Relaxed surfaces of LiNb2O5 (Cmcm)

Miller indices refer to the conventional cell with roughly a = 3.9 Å, b = 10.0 Å, c = 10.6 Å. A slab's termination, or an adsorbate's site, needn't be the most stable one. Unless it was free, the lattice is the bulk crystal's, which may come from another functional.

A (023) slab with H added as an adsorbate (1 H, 12 Li, 24 Nb and 60 O atoms), relaxed in r2SCAN with the first 58 atoms held:
97
Lattice="7.7603 0 0 1.9401 18.1479 0 0 0 22.9032" pbc="T T F"
O 3.88 2.337 6.291
O 7.76 2.337 6.291
O 1.94 8.324 6.484
O 5.82 8.324 6.484
O 3.88 5.31 6.695
O 7.76 5.31 6.695
O 1.94 0.182 6.936
O 5.82 0.182 6.936
Li 1.94 6.408 6.935
Li 5.82 6.408 6.935
O 1.94 12.036 6.933
O 5.82 12.036 6.933
Nb 3.88 0.612 7.345
Nb 7.76 0.612 7.345
Nb 1.94 9.84 7.346
Nb 5.82 9.84 7.346
O 3.88 10.348 7.314
O 7.76 10.348 7.314
Nb 3.88 12.55 7.362
Nb 7.76 12.55 7.362
Nb 3.88 3.746 7.524
Nb 7.76 3.746 7.524
O 3.88 14.324 7.908
O 7.76 14.324 7.908
Li 3.88 16.423 7.933
Li 7.76 16.423 7.933
O 1.94 3.75 8.068
O 5.82 3.75 8.068
O 1.94 17.012 8.41
O 5.82 17.012 8.41
O 3.88 1.672 8.769
O 7.76 1.672 8.769
O 1.94 6.469 8.97
O 5.82 6.469 8.97
O 1.94 9.367 9.204
O 5.82 9.367 9.204
O 3.88 12.221 9.318
O 7.76 12.221 9.318
O 3.88 4.319 9.649
O 7.76 4.319 9.649
Li 3.88 10.249 9.8
Li 7.76 10.249 9.8
Nb 1.94 4.625 10.058
Nb 5.82 4.625 10.058
Nb 3.88 13.943 10.113
Nb 7.76 13.943 10.113
O 1.94 14.38 10.245
O 5.82 14.38 10.245
O 3.88 16.1 10.159
O 7.76 16.1 10.159
Nb 1.94 7.707 10.345
Nb 5.82 7.707 10.345
Nb 1.94 16.536 10.29
Nb 5.82 16.536 10.29
Li 3.88 2.083 10.603
Li 7.76 2.083 10.603
O 3.88 8.012 10.754
O 7.76 8.012 10.754
O 7.161 0.21 10.886
O 3.82 0.077 10.996
O 2 2.951 11.15
O 5.793 2.986 11.174
O 1.936 5.86 11.433
O 5.854 5.859 11.437
O 7.729 10.63 11.635
O 3.887 10.657 11.628
O 7.742 13.426 11.975
O 3.885 13.463 11.989
O 1.928 8.612 12.306
O 5.814 8.542 12.351
Li 5.826 14.04 12.498
Li 1.9 14.051 12.487
O 1.783 15.987 12.466
O 5.898 16.121 12.481
Nb 2.047 17.822 12.617
O 7.816 1.943 12.882
Nb 3.866 8.579 12.887
Nb 7.761 8.57 12.878
O 3.918 1.851 13.031
Nb 1.982 2.425 12.987
Nb 5.881 2.383 12.989
O 1.937 0.187 13.124
Nb 3.873 11.714 13.052
Nb 7.747 11.699 13.054
Nb 5.932 17.833 13.133
O 5.884 0.199 13.324
Li 6.179 5.753 13.444
O 1.927 12.122 13.438
Li 2.032 5.877 13.496
O 5.813 12.132 13.461
O 3.744 7.044 13.734
O 7.792 6.988 13.687
O 1.974 3.927 13.874
O 5.921 3.862 13.915
O 3.871 9.999 14.11
O 7.756 9.971 14.112
H 5.654 17.703 14.913

A (023) slab (12 Li, 24 Nb and 60 O atoms), relaxed in r2SCAN with the first 58 atoms held:
96
Lattice="7.7603 0 0 1.9401 18.1479 0 0 0 22.9032" pbc="T T F"
O 3.88 2.337 6.291
O 7.76 2.337 6.291
O 1.94 8.324 6.484
O 5.82 8.324 6.484
O 3.88 5.31 6.695
O 7.76 5.31 6.695
O 1.94 0.182 6.936
O 5.82 0.182 6.936
Li 1.94 6.408 6.935
Li 5.82 6.408 6.935
O 1.94 12.036 6.933
O 5.82 12.036 6.933
Nb 3.88 0.612 7.345
Nb 7.76 0.612 7.345
Nb 1.94 9.84 7.346
Nb 5.82 9.84 7.346
O 3.88 10.348 7.314
O 7.76 10.348 7.314
Nb 3.88 12.55 7.362
Nb 7.76 12.55 7.362
Nb 3.88 3.746 7.524
Nb 7.76 3.746 7.524
O 3.88 14.324 7.908
O 7.76 14.324 7.908
Li 3.88 16.423 7.933
Li 7.76 16.423 7.933
O 1.94 3.75 8.068
O 5.82 3.75 8.068
O 1.94 17.012 8.41
O 5.82 17.012 8.41
O 3.88 1.672 8.769
O 7.76 1.672 8.769
O 1.94 6.469 8.97
O 5.82 6.469 8.97
O 1.94 9.367 9.204
O 5.82 9.367 9.204
O 3.88 12.221 9.318
O 7.76 12.221 9.318
O 3.88 4.319 9.649
O 7.76 4.319 9.649
Li 3.88 10.249 9.8
Li 7.76 10.249 9.8
Nb 1.94 4.625 10.058
Nb 5.82 4.625 10.058
Nb 3.88 13.943 10.113
Nb 7.76 13.943 10.113
O 1.94 14.38 10.245
O 5.82 14.38 10.245
O 3.88 16.1 10.159
O 7.76 16.1 10.159
Nb 1.94 7.707 10.345
Nb 5.82 7.707 10.345
Nb 1.94 16.536 10.29
Nb 5.82 16.536 10.29
Li 3.88 2.083 10.603
Li 7.76 2.083 10.603
O 3.88 8.012 10.754
O 7.76 8.012 10.754
O 3.29 0.194 10.866
O 7.166 0.196 10.868
O 1.949 2.978 11.146
O 5.835 2.98 11.146
O 1.967 5.855 11.438
O 5.828 5.861 11.434
O 3.839 10.626 11.635
O 7.747 10.635 11.632
O 3.858 13.421 11.973
O 7.739 13.429 11.975
O 1.931 8.539 12.348
O 5.806 8.595 12.312
Li 1.894 14.046 12.48
Li 5.773 14.045 12.477
O 1.756 15.994 12.452
O 5.629 15.993 12.453
Nb 2.055 17.822 12.61
Nb 5.939 17.82 12.61
O 3.927 1.907 12.88
O 7.805 1.915 12.894
Nb 3.878 8.56 12.882
Nb 7.745 8.563 12.889
Nb 1.995 2.385 12.963
Nb 5.871 2.393 12.966
Nb 3.85 11.694 13.051
Nb 7.735 11.697 13.051
O 1.948 0.181 13.175
O 5.828 0.178 13.179
O 5.794 12.111 13.448
Li 2.286 5.746 13.452
Li 5.967 5.82 13.489
O 1.915 12.118 13.457
O 3.885 6.982 13.697
O 7.633 7.02 13.73
O 2.03 3.852 13.912
O 5.865 3.865 13.905
O 3.868 9.965 14.113
O 7.744 9.978 14.114

A (023) slab (12 Li, 24 Nb and 60 O atoms), relaxed in HSE06+D4 with the first 58 atoms held:
96
Lattice="7.7603 0 0 1.9401 18.1479 0 0 0 22.9032" pbc="T T F"
O 3.88 2.337 6.291
O 7.76 2.337 6.291
O 1.94 8.324 6.484
O 5.82 8.324 6.484
O 3.88 5.31 6.695
O 7.76 5.31 6.695
O 1.94 0.182 6.936
O 5.82 0.182 6.936
Li 1.94 6.408 6.935
Li 5.82 6.408 6.935
O 1.94 12.036 6.933
O 5.82 12.036 6.933
Nb 3.88 0.612 7.345
Nb 7.76 0.612 7.345
Nb 1.94 9.84 7.346
Nb 5.82 9.84 7.346
O 3.88 10.348 7.314
O 7.76 10.348 7.314
Nb 3.88 12.55 7.362
Nb 7.76 12.55 7.362
Nb 3.88 3.746 7.524
Nb 7.76 3.746 7.524
O 3.88 14.324 7.908
O 7.76 14.324 7.908
Li 3.88 16.423 7.933
Li 7.76 16.423 7.933
O 1.94 3.75 8.068
O 5.82 3.75 8.068
O 1.94 17.012 8.41
O 5.82 17.012 8.41
O 3.88 1.672 8.769
O 7.76 1.672 8.769
O 1.94 6.469 8.97
O 5.82 6.469 8.97
O 1.94 9.367 9.204
O 5.82 9.367 9.204
O 3.88 12.221 9.318
O 7.76 12.221 9.318
O 3.88 4.319 9.649
O 7.76 4.319 9.649
Li 3.88 10.249 9.8
Li 7.76 10.249 9.8
Nb 1.94 4.625 10.058
Nb 5.82 4.625 10.058
Nb 3.88 13.943 10.113
Nb 7.76 13.943 10.113
O 1.94 14.38 10.245
O 5.82 14.38 10.245
O 3.88 16.1 10.159
O 7.76 16.1 10.159
Nb 1.94 7.707 10.345
Nb 5.82 7.707 10.345
Nb 1.94 16.536 10.29
Nb 5.82 16.536 10.29
Li 3.88 2.083 10.603
Li 7.76 2.083 10.603
O 3.88 8.012 10.754
O 7.76 8.012 10.754
O 3.313 0.191 10.836
O 7.193 0.19 10.836
O 1.955 2.981 11.131
O 5.835 2.982 11.133
O 1.964 5.851 11.422
O 5.85 5.85 11.423
O 3.844 10.644 11.602
O 7.718 10.643 11.603
O 3.856 13.421 11.959
O 7.735 13.421 11.958
O 1.922 8.575 12.301
O 5.803 8.57 12.306
Li 1.882 14.048 12.449
Li 5.764 14.047 12.447
O 1.746 16.004 12.402
O 5.626 16.004 12.402
Nb 2.061 17.827 12.566
Nb 5.941 17.827 12.567
O 3.931 1.894 12.848
O 7.812 1.892 12.847
Nb 3.866 8.569 12.848
Nb 7.747 8.567 12.847
Nb 1.999 2.374 12.924
Nb 5.879 2.372 12.925
Nb 3.845 11.692 13.01
Nb 7.724 11.691 13.01
O 1.949 0.168 13.118
O 5.829 0.169 13.119
Li 2.302 5.732 13.416
Li 6.21 5.714 13.411
O 1.909 12.105 13.396
O 5.79 12.105 13.397
O 3.783 7.039 13.687
O 7.681 7.032 13.682
O 2.026 3.833 13.864
O 5.914 3.829 13.868
O 3.858 9.987 14.06
O 7.739 9.985 14.058
